Relaxed structures: In0.125Ga0.875Sb/AlSb on In0.125Ga0.875Sb(110)

Each layer is strained to the substrate's lattice, and an alloy is one quasirandom cell.

A superlattice of the two layers (Al32Ga28In4Sb64), relaxed in r2SCAN:
128
Lattice="8.713 0 0 0 12.322 0 0 0 34.8823" pbc="T T T"
In 0 0.008 1.09
Ga 4.354 0.004 1.117
Sb 2.177 4.623 1.075
Sb 6.535 4.624 1.112
Ga 0 6.156 1.109
Ga 4.355 6.153 1.102
Sb 2.265 10.713 1.112
Sb 6.446 10.721 1.098
Sb 4.356 1.546 3.285
Ga 2.196 3.111 3.253
Ga 6.517 3.106 3.298
Sb 4.363 7.693 3.271
Sb 8.705 7.718 3.26
Ga 2.192 9.22 3.298
Ga 6.519 9.221 3.27
Sb 0.001 1.624 3.357
Sb 2.186 4.723 5.34
Ga 4.37 6.188 5.433
Ga 8.692 6.191 5.432
Sb 6.534 10.749 5.43
Ga 4.371 12.293 5.435
Ga 8.697 12.298 5.428
Sb 6.518 4.646 5.457
Sb 2.178 10.779 5.456
Sb 8.622 1.536 7.545
Sb 4.442 1.455 7.63
In 2.197 3.102 7.601
Ga 6.512 3.1 7.616
Sb 0.001 7.699 7.628
Sb 4.355 7.677 7.617
Ga 2.192 9.218 7.616
Ga 6.521 9.212 7.61
Sb 6.535 4.618 9.81
Ga 4.373 6.178 9.825
Ga 8.695 6.182 9.82
Sb 2.265 10.704 9.811
Sb 6.454 10.68 9.819
Ga 4.374 12.293 9.827
In 8.703 12.308 9.847
Sb 2.177 4.694 9.889
Sb 4.358 1.545 11.982
Ga 2.2 3.117 12.012
Ga 6.518 3.11 12.007
Sb 4.371 7.691 12.007
Sb 8.701 7.72 11.982
Ga 2.195 9.216 12.002
Ga 6.522 9.215 12.001
Sb 0.004 1.629 12.102
Sb 2.186 4.715 14.109
Ga 8.695 6.188 14.145
Sb 6.537 10.766 14.141
Ga 4.373 12.301 14.135
Sb 6.527 4.638 14.178
Ga 4.374 6.189 14.173
Sb 2.179 10.789 14.152
Ga 8.7 12.306 14.178
Sb 4.447 1.463 16.327
Ga 6.535 3.077 16.331
Sb 0.001 7.712 16.325
Sb 4.357 7.721 16.339
Ga 2.178 9.247 16.32
Ga 6.536 9.244 16.325
Sb 8.625 1.465 16.363
In 2.18 3.076 16.357
Sb 6.534 4.615 18.505
Al 4.373 6.189 18.534
Al 8.696 6.187 18.527
Sb 6.536 10.737 18.532
Sb 2.178 10.77 18.505
Al 4.373 12.289 18.526
Al 8.697 12.289 18.544
Sb 2.179 4.698 18.634
Sb 0 1.538 20.704
Sb 4.357 1.535 20.695
Al 2.179 3.081 20.741
Al 6.534 3.079 20.695
Sb 4.362 7.709 20.723
Sb 8.707 7.707 20.72
Al 2.178 9.242 20.698
Al 6.535 9.239 20.728
Al 0.001 0.005 22.887
Al 4.356 0.005 22.887
Sb 2.179 4.618 22.915
Sb 6.534 4.617 22.881
Al 0 6.158 22.894
Al 4.356 6.158 22.893
Sb 2.178 10.784 22.882
Sb 6.535 10.791 22.896
Sb 0 1.544 25.064
Sb 4.357 1.541 25.072
Al 2.179 3.08 25.086
Al 6.534 3.083 25.067
Sb -0.001 7.702 25.073
Sb 4.358 7.702 25.069
Al 2.179 9.243 25.066
Al 6.534 9.244 25.071
Sb 6.534 4.622 27.249
Sb 2.178 10.781 27.248
Al 0 12.32 27.234
Al 4.357 0 27.253
Sb 2.179 4.624 27.258
Al 0 6.164 27.256
Al 4.357 6.166 27.251
Sb 6.535 10.782 27.251
Sb 0 1.535 29.406
Sb 4.356 1.534 29.44
Al 2.178 3.076 29.427
Al 6.535 3.076 29.427
Sb 0 7.705 29.439
Sb 4.357 7.713 29.425
Al 2.177 9.248 29.434
Al 6.536 9.247 29.434
Sb 2.184 4.63 31.591
Sb 6.529 4.627 31.6
Al -0.001 6.162 31.62
Al 4.357 6.16 31.591
Sb 2.178 10.776 31.626
Sb 6.534 10.777 31.622
Al 0 12.321 31.582
Al 4.356 12.32 31.628
Sb 0 1.616 33.687
Sb 4.356 1.533 33.817
Al 2.195 3.102 33.77
Al 6.517 3.104 33.79
Sb 4.357 7.657 33.788
Sb 8.712 7.69 33.815
Al 2.194 9.211 33.798
Al 6.518 9.212 33.791
